Relaxed point defects in Ni2GaGe3 (R3m)

Each is one defect in a periodic cell, named by the atoms that it adds and removes. Nearby atoms may have rearranged, and its site needn't be the most stable one. Unless it was free, the lattice is the bulk crystal's, which may come from another functional.

One interstitial H atom (Ga8Ge24HNi16), relaxed in r2SCAN with the lattice free:
49
Lattice="3.9971 6.9201 0.0029 0.0288 -13.8568 -0.0237 -0.0093 18.4532 -13.0442" pbc="T T T"
Ge 2.245 10.233 -12.202
Ge 4.009 13.829 -12.214
Ge 1.969 17.292 -12.192
Ge 3.988 20.761 -12.191
H 0.699 11.005 -11.884
Ga 1.993 8.049 -10.607
Ga 4.009 11.546 -10.602
Ga 1.984 14.999 -10.613
Ga 3.916 18.5 -10.388
Ni 1.985 3.447 -9.768
Ni 4.002 6.932 -9.769
Ni 3.98 13.849 -9.775
Ni 2.018 10.365 -9.733
Ge 1.964 5.784 -9.012
Ge 4.007 9.216 -9.027
Ge 1.996 12.692 -9.036
Ge 3.986 16.144 -9.034
Ge 2.008 3.442 -7.345
Ge 4.012 6.911 -7.345
Ge 2.003 10.371 -7.326
Ge 3.988 13.84 -7.333
Ni 0.011 2.293 -6.557
Ni 2.002 5.759 -6.565
Ni 1.99 12.684 -6.566
Ni 3.99 16.147 -6.563
Ge 2.018 1.136 -5.681
Ge 4.011 4.6 -5.691
Ge 1.999 8.068 -5.671
Ge 3.997 11.526 -5.674
Ga 0.027 -4.636 -4.105
Ga 2.026 -1.175 -4.105
Ga 0.016 2.288 -4.083
Ga 2.011 5.753 -4.088
Ni 0.028 -2.328 -3.267
Ni 2.023 1.132 -3.252
Ni 0.006 4.602 -3.254
Ni 2.003 8.062 -3.244
Ge 0.028 -6.945 -2.537
Ge 2.042 -3.492 -2.539
Ge 0.011 -0.015 -2.532
Ge 2.012 3.448 -2.534
Ge 0.029 -9.252 -0.865
Ge 2.019 -5.791 -0.852
Ge 0.068 -2.348 -0.874
Ge 1.987 1.155 -0.839
Ni 2.031 -3.483 -0.051
Ni 0.001 0.001 -0.054
Ni 3.96 0.004 -0.072
Ni 2.006 3.453 -0.055
